Relaxed surfaces of Sc5Si3 (P63/mcm)

Miller indices refer to the conventional cell with roughly a = 7.9 Å, c = 5.8 Å. A slab's termination, or an adsorbate's site, needn't be the most stable one. Unless it was free, the lattice is the bulk crystal's, which may come from another functional.

A (0001) slab with Sc2 beyond the crystal's formula (22 Sc and 12 Si atoms), relaxed in r2SCAN:
34
Lattice="7.8887 0 0 -3.9444 6.8318 0 0 0 26.5656" pbc="T T F"
Sc 3.944 2.277 7.473
Sc 0 4.555 7.473
Si 4.782 0 8.756
Si 1.553 2.69 8.756
Si -2.391 4.142 8.756
Sc 2.008 0 9.124
Sc -1.004 1.739 9.124
Sc 2.94 5.093 9.124
Sc 3.944 2.277 10.338
Sc 0 4.555 10.338
Si 3.091 0 11.819
Si -1.545 2.677 11.819
Si 2.399 4.155 11.819
Sc 5.95 0 11.872
Sc 0.969 1.679 11.872
Sc -2.975 5.153 11.872
Sc 3.944 2.277 13.283
Sc 0 4.555 13.283
Sc 1.938 0 14.693
Si 4.798 0 14.746
Sc -0.969 1.679 14.693
Si 1.545 2.677 14.746
Si -2.399 4.155 14.746
Sc 2.975 5.153 14.693
Sc 3.944 2.277 16.227
Sc 0 4.555 16.227
Sc 5.881 0 17.441
Sc 1.004 1.739 17.441
Sc -2.94 5.093 17.441
Si 3.106 0 17.809
Si -1.553 2.69 17.809
Si 2.391 4.142 17.809
Sc 3.944 2.277 19.093
Sc 0 4.555 19.093

A (0001) slab with Sc2 beyond the crystal's formula (42 Sc and 24 Si atoms), relaxed in r2SCAN:
66
Lattice="7.8887 0 0 0 13.6637 0 0 0 26.5656" pbc="T T F"
Sc 3.794 2.303 7.517
Sc 0.07 4.535 7.485
Sc 0.095 9.06 7.525
Si 6.289 2.703 8.675
Si 7.046 6.808 8.752
Si 6.453 10.954 8.825
Si 3.084 0.093 8.917
Si 2.372 4.144 8.894
Si 2.369 9.445 8.911
Sc 5.892 0.004 9.091
Sc 0.967 1.752 9.134
Sc 4.958 8.565 9.1
Sc 1.05 11.929 9.091
Sc 4.924 5.111 9.157
Sc 1.933 6.801 9.154
Sc 3.977 11.385 10.19
Sc 3.993 2.338 10.387
Sc 7.826 4.551 10.362
Sc 7.863 9.045 10.382
Sc 1.941 0.001 11.818
Si 4.791 0.003 11.77
Si 1.539 2.681 11.83
Sc 2.974 8.514 11.824
Si 5.484 9.524 11.786
Si 1.571 10.985 11.776
Sc 6.928 11.985 11.798
Sc 6.919 1.662 11.937
Si 5.486 4.154 11.883
Sc 2.972 5.147 11.897
Si 0.846 6.814 11.858
Sc 5.873 6.837 11.897
Sc 3.963 11.415 13.221
Sc 3.926 2.249 13.344
Sc 0.004 4.531 13.294
Sc 7.885 9.133 13.271
Sc 0.97 12.001 14.628
Sc 5.948 -0.001 14.748
Sc 4.915 5.149 14.742
Sc 2.016 6.826 14.669
Si 7.042 6.849 14.708
Sc 4.917 8.517 14.668
Si 2.403 9.509 14.683
Si 6.35 10.982 14.736
Sc 0.961 1.678 14.768
Si 6.318 2.678 14.79
Si 2.405 4.14 14.779
Si 3.098 13.66 14.796
Sc 0.025 4.619 16.184
Sc 0.062 9.113 16.204
Sc 3.896 11.325 16.178
Sc 3.911 2.278 16.376
Sc 5.955 6.862 17.411
Sc 2.965 8.552 17.408
Sc 6.922 11.912 17.431
Sc 6.839 1.735 17.474
Sc 2.931 5.099 17.466
Sc 1.997 13.659 17.474
Si 4.805 13.57 17.649
Si 1.436 2.709 17.74
Si 5.52 4.219 17.655
Si 5.516 9.52 17.672
Si 0.842 6.856 17.813
Si 1.6 10.961 17.891
Sc 7.793 4.603 19.041
Sc 4.095 11.361 19.049
Sc 7.818 9.129 19.081

A (0001) slab (20 Sc and 12 Si atoms), relaxed in r2SCAN:
32
Lattice="7.8887 0 0 -3.9444 6.8318 0 0 0 26.5656" pbc="T T F"
Sc 3.944 2.277 7.567
Si 3.075 0.081 8.881
Si 6.281 2.623 8.881
Si 2.477 4.128 8.881
Sc 0.98 1.748 9.12
Sc -2.921 5.109 9.12
Sc 1.941 6.807 9.12
Sc 0 4.555 10.228
Sc 3.944 2.277 10.434
Si 1.534 2.69 11.818
Si -2.382 4.158 11.818
Si 0.848 6.815 11.818
Sc 1.938 0.006 11.853
Sc 6.915 1.676 11.853
Sc 2.98 5.15 11.853
Sc 0 4.555 13.231
Sc 3.944 2.277 13.335
Si 3.097 0.017 14.747
Sc 0.964 1.681 14.713
Si 6.326 2.673 14.747
Si 2.411 4.142 14.747
Sc -2.97 5.156 14.713
Sc 2.006 6.826 14.713
Sc 0 4.555 16.132
Sc 3.944 2.277 16.337
Sc 2.004 0.025 17.446
Sc 6.865 1.723 17.446
Sc 2.964 5.084 17.446
Si 1.468 2.703 17.685
Si -2.337 4.209 17.685
Si 0.869 6.751 17.685
Sc 0 4.555 18.998

A (0001) slab with Sc6 beyond the crystal's formula (46 Sc and 24 Si atoms), relaxed in r2SCAN:
70
Lattice="7.8887 0 0 0 13.6637 0 0 0 29.482" pbc="T T F"
Sc 1.238 0 8.126
Sc 3.627 2.35 8.876
Sc 0.202 4.343 8.886
Sc 0.202 9.321 8.886
Sc 3.627 11.314 8.876
Si 7.112 6.832 9.972
Si 3.109 0 10.133
Si 6.25 2.74 10.134
Si 6.25 10.923 10.134
Sc 6.019 0 10.38
Si 2.392 4.152 10.506
Si 2.392 9.512 10.506
Sc 0.933 1.689 10.558
Sc 4.939 5.136 10.562
Sc 1.944 6.832 10.605
Sc 4.939 8.528 10.562
Sc 0.933 11.975 10.558
Sc 4.007 2.204 11.782
Sc 7.806 4.608 11.778
Sc 7.806 9.056 11.778
Sc 4.007 11.46 11.782
Si 1.554 2.696 13.221
Si 1.554 10.968 13.221
Si 4.78 0 13.336
Sc 6.921 1.66 13.316
Si 5.49 4.155 13.262
Sc 2.972 5.158 13.302
Si 0.837 6.832 13.317
Sc 2.972 8.506 13.302
Si 5.49 9.509 13.262
Sc 6.921 12.004 13.316
Sc 1.911 0 13.369
Sc 5.879 6.832 13.398
Sc 3.944 2.321 14.741
Sc 0 4.498 14.741
Sc 0 9.165 14.741
Sc 3.944 11.343 14.741
Si 3.108 0 16.146
Sc 5.978 0 16.113
Sc 2.01 6.832 16.084
Sc 0.968 1.66 16.166
Si 2.399 4.155 16.22
Sc 4.917 5.158 16.18
Si 7.052 6.832 16.165
Sc 4.917 8.506 16.18
Si 2.399 9.509 16.22
Sc 0.968 12.004 16.166
Si 6.335 2.696 16.261
Si 6.335 10.968 16.261
Sc 3.882 2.204 17.7
Sc 0.083 4.608 17.704
Sc 0.083 9.056 17.704
Sc 3.882 11.46 17.7
Sc 6.955 1.689 18.924
Sc 2.949 5.136 18.92
Sc 5.945 6.832 18.877
Sc 2.949 8.528 18.92
Sc 6.955 11.975 18.924
Si 5.496 4.152 18.976
Si 5.496 9.512 18.976
Sc 1.87 0 19.102
Si 4.78 0 19.349
Si 1.639 2.74 19.348
Si 1.639 10.923 19.348
Si 0.777 6.832 19.51
Sc 4.261 2.35 20.606
Sc 7.686 4.343 20.596
Sc 7.686 9.321 20.596
Sc 4.261 11.314 20.606
Sc 6.651 0 21.356

A (0001) slab with Sc3Si3 beyond the crystal's formula (38 Sc and 24 Si atoms), relaxed in r2SCAN:
62
Lattice="7.8887 0 0 0 13.6637 0 0 0 26.5656" pbc="T T F"
Sc 3.953 2.29 7.558
Si 4.83 0.104 8.874
Si 1.622 2.628 8.877
Si 5.429 4.118 8.869
Si 5.439 9.44 9.033
Si 1.49 11.067 9.042
Sc 6.861 11.893 9.044
Sc 6.927 1.746 9.132
Si 0.912 6.812 9.063
Sc 5.978 6.831 9.059
Sc 2.907 8.598 9.061
Sc 2.006 13.649 9.141
Sc 2.938 5.123 9.16
Sc 0.015 4.53 10.248
Sc 7.877 9.11 10.237
Sc 3.933 11.405 10.218
Sc 3.952 2.285 10.453
Si 6.363 2.696 11.848
Si 7.064 6.817 11.785
Sc 4.9 8.49 11.807
Si 2.372 9.533 11.797
Si 6.31 10.965 11.783
Sc 0.943 11.987 11.828
Sc 5.963 13.661 11.849
Si 3.104 0 11.857
Sc 0.98 1.68 11.886
Si 2.395 4.15 11.868
Sc 4.925 5.165 11.871
Sc 2.012 6.842 11.851
Sc 3.935 11.373 13.225
Sc 3.953 2.291 13.341
Sc 0.008 4.572 13.292
Sc 7.88 9.092 13.274
Sc 1.926 0.002 14.717
Si 4.785 0 14.709
Sc 6.946 1.677 14.737
Sc 5.876 6.822 14.714
Sc 2.964 8.499 14.695
Si 5.494 9.513 14.697
Si 1.526 10.967 14.717
Sc 6.908 11.984 14.68
Si 1.579 2.698 14.783
Si 5.517 4.131 14.769
Sc 2.989 5.174 14.758
Si 0.825 6.847 14.781
Sc 3.937 11.379 16.112
Sc 3.955 2.259 16.347
Sc 0.012 4.553 16.328
Sc 7.874 9.134 16.318
Sc 5.883 0.014 17.425
Sc 4.951 8.541 17.405
Sc 0.962 11.917 17.434
Sc 1.028 1.771 17.521
Si 6.399 2.597 17.524
Si 2.45 4.224 17.533
Sc 4.981 5.066 17.504
Sc 1.911 6.833 17.506
Si 6.977 6.852 17.502
Si 2.46 9.546 17.696
Si 6.266 11.036 17.689
Si 3.059 13.56 17.692
Sc 3.936 11.373 19.008

A (0001) slab with Sc5Si beyond the crystal's formula (40 Sc and 22 Si atoms), relaxed in r2SCAN:
62
Lattice="7.8887 0 0 0 13.6637 0 0 0 26.5656" pbc="T T F"
Sc 3.8 2.302 7.522
Sc 7.863 4.541 7.532
Si 6.251 2.709 8.734
Si 3.039 0.077 8.905
Si 2.335 4.141 8.853
Si 7.073 6.757 8.931
Si 6.387 11.023 9.028
Sc 5.855 0.011 9.125
Sc 4.884 5.158 9.141
Sc 5.026 8.551 9.082
Sc 0.944 12.035 9.139
Sc 0.937 1.753 9.151
Sc 1.99 6.793 9.187
Sc 0.054 9.096 10.244
Sc 3.939 11.411 10.24
Sc 3.957 2.335 10.398
Sc 7.852 4.473 10.406
Si 5.524 9.535 11.721
Si 1.572 10.965 11.741
Si 4.775 0.012 11.806
Si 0.85 6.823 11.785
Sc 5.896 6.841 11.825
Sc 6.924 11.991 11.819
Sc 1.94 13.662 11.84
Si 1.529 2.681 11.876
Si 5.478 4.157 11.908
Sc 2.97 5.154 11.925
Sc 3.009 8.498 11.866
Sc 6.904 1.667 11.951
Sc 7.883 9.077 13.219
Sc 3.974 11.389 13.22
Sc 3.914 2.274 13.345
Sc 0.006 4.586 13.346
Sc 4.919 8.509 14.64
Sc 0.985 11.997 14.615
Sc 5.948 0.002 14.725
Sc 0.964 1.673 14.746
Sc 4.88 5.166 14.699
Sc 1.992 6.822 14.741
Si 2.41 9.507 14.657
Si 6.36 10.982 14.69
Si 6.316 2.698 14.825
Si 2.365 4.129 14.845
Si 7.039 6.84 14.781
Si 3.113 13.651 14.76
Sc 0.037 9.191 16.159
Sc 3.932 11.329 16.168
Sc 3.949 2.253 16.326
Sc 7.835 4.567 16.322
Sc 6.945 1.628 17.426
Sc 5.899 6.871 17.379
Sc 3.005 8.506 17.425
Sc 6.952 11.911 17.415
Sc 2.034 13.653 17.44
Si 1.502 2.641 17.538
Sc 2.863 5.112 17.483
Si 0.816 6.907 17.635
Si 5.554 9.522 17.713
Si 4.849 13.587 17.661
Si 1.637 10.955 17.832
Sc 0.026 9.122 19.034
Sc 4.088 11.362 19.044

A (0001) slab with Sc3Si3 beyond the crystal's formula (18 Sc and 12 Si atoms), relaxed in r2SCAN:
30
Lattice="7.8887 0 0 -3.9444 6.8318 0 0 0 23.6492" pbc="T T F"
Si 3.009 0 7.594
Sc 5.843 0 7.596
Sc 1.023 1.772 7.596
Si -1.504 2.606 7.594
Si 2.44 4.226 7.594
Sc -2.921 5.06 7.596
Sc 3.944 2.277 8.773
Sc 0 4.555 8.773
Sc 1.933 0 10.36
Si 4.766 0 10.368
Sc -0.967 1.674 10.36
Si 1.561 2.704 10.368
Si -2.383 4.128 10.368
Sc 2.978 5.158 10.36
Sc 3.944 2.277 11.825
Sc 0 4.555 11.825
Si 3.122 0 13.281
Sc 5.956 0 13.289
Sc 0.967 1.674 13.289
Si -1.561 2.704 13.281
Si 2.383 4.128 13.281
Sc -2.978 5.158 13.289
Sc 3.944 2.277 14.876
Sc 0 4.555 14.876
Sc 2.046 0 16.053
Si 4.88 0 16.055
Sc -1.023 1.772 16.053
Si 1.504 2.606 16.055
Si -2.44 4.226 16.055
Sc 2.921 5.06 16.053

A (0001) slab with Sc2Si2 beyond the crystal's formula (42 Sc and 26 Si atoms), relaxed in r2SCAN:
68
Lattice="7.8887 0 0 0 13.6637 0 0 0 29.482" pbc="T T F"
Si 2.866 8.638 8.496
Sc 0.186 9.085 8.947
Sc 3.834 11.155 8.92
Sc 4.024 2.281 8.969
Si 3.097 13.625 10.127
Si 6.332 10.967 10.192
Si 2.503 4.098 10.285
Si 6.293 2.622 10.391
Si 7.049 6.924 10.355
Sc 1.004 1.744 10.533
Sc 4.976 5.139 10.498
Sc 1.992 6.858 10.465
Sc 4.878 8.541 10.494
Si 2.332 9.594 10.642
Sc 5.874 13.64 10.574
Sc 0.951 11.989 10.654
Sc 0.047 4.581 11.629
Sc 3.895 2.163 11.827
Sc 3.995 11.449 11.837
Sc 7.79 9.151 11.866
Sc 6.927 1.675 13.238
Si 5.515 4.146 13.156
Si 1.543 2.698 13.256
Sc 2.983 5.164 13.26
Si 0.833 6.831 13.257
Sc 5.878 6.835 13.277
Sc 2.968 8.489 13.331
Si 1.546 10.976 13.271
Sc 1.92 0.003 13.377
Si 5.478 9.518 13.357
Sc 6.92 11.977 13.392
Si 4.792 13.649 13.357
Sc 3.994 2.334 14.717
Sc 7.855 4.563 14.668
Sc 0.034 9.101 14.814
Sc 3.895 11.329 14.765
Si 3.096 0.014 16.125
Sc 0.968 1.686 16.09
Si 2.411 4.145 16.125
Sc 5.969 13.661 16.105
Si 6.343 2.688 16.211
Sc 4.92 5.175 16.151
Sc 2.011 6.829 16.205
Si 7.056 6.832 16.225
Sc 4.906 8.499 16.222
Si 6.346 10.966 16.226
Sc 0.962 11.989 16.244
Si 2.374 9.518 16.326
Sc 3.893 2.214 17.645
Sc 0.098 4.513 17.616
Sc 3.994 11.501 17.655
Sc 7.842 9.082 17.853
Sc 6.937 1.675 18.828
Si 5.557 4.069 18.84
Sc 2.015 0.024 18.908
Sc 6.885 11.92 18.949
Sc 3.011 5.123 18.988
Sc 5.897 6.806 19.017
Sc 2.913 8.525 18.984
Si 0.839 6.74 19.127
Si 1.596 11.041 19.091
Si 5.386 9.565 19.196
Si 1.557 2.697 19.29
Si 4.792 0.039 19.355
Sc 7.702 4.578 20.535
Sc 3.865 11.383 20.513
Sc 4.055 2.509 20.562
Si 5.023 5.026 20.986

A (0001) slab with Sc10Si2 beyond the crystal's formula (40 Sc and 20 Si atoms), relaxed in r2SCAN:
60
Lattice="7.8887 0 0 0 13.6637 0 0 0 26.5656" pbc="T T F"
Si 3.177 0 7.658
Sc 0.955 1.507 7.711
Sc 0.955 12.157 7.711
Sc 5.961 0 7.754
Sc 4.086 2.34 8.826
Sc 4.086 11.323 8.826
Sc 7.7 4.456 8.874
Sc 7.7 9.208 8.874
Si 1.595 2.746 10.128
Si 0.794 6.832 10.126
Si 1.595 10.917 10.128
Si 4.782 0 10.308
Sc 1.963 0 10.403
Si 5.475 4.164 10.446
Si 5.475 9.5 10.446
Sc 6.942 1.667 10.453
Sc 6.942 11.997 10.453
Sc 2.931 5.12 10.567
Sc 5.942 6.832 10.619
Sc 2.931 8.544 10.567
Sc 3.914 2.248 11.803
Sc 0.04 4.552 11.788
Sc 0.04 9.112 11.788
Sc 3.914 11.416 11.803
Si 3.11 0 13.283
Sc 5.984 0 13.283
Sc 0.972 1.662 13.283
Si 6.345 2.69 13.283
Si 2.393 4.155 13.283
Sc 4.915 5.134 13.283
Sc 1.974 6.832 13.283
Si 7.029 6.832 13.283
Sc 4.915 8.53 13.283
Si 2.393 9.509 13.283
Si 6.345 10.974 13.283
Sc 0.972 12.001 13.283
Sc 3.914 2.248 14.763
Sc 0.04 4.552 14.778
Sc 0.04 9.112 14.778
Sc 3.914 11.416 14.763
Sc 5.942 6.832 15.946
Sc 2.931 5.12 15.999
Sc 2.931 8.544 15.999
Sc 6.942 1.667 16.112
Si 5.475 4.164 16.12
Si 5.475 9.5 16.12
Sc 6.942 11.997 16.112
Sc 1.963 0 16.162
Si 4.782 0 16.257
Si 1.595 2.746 16.438
Si 0.794 6.832 16.44
Si 1.595 10.917 16.438
Sc 4.086 2.34 17.74
Sc 7.7 4.456 17.691
Sc 7.7 9.208 17.691
Sc 4.086 11.323 17.74
Sc 5.961 0 18.811
Si 3.177 0 18.908
Sc 0.955 1.507 18.855
Sc 0.955 12.157 18.855
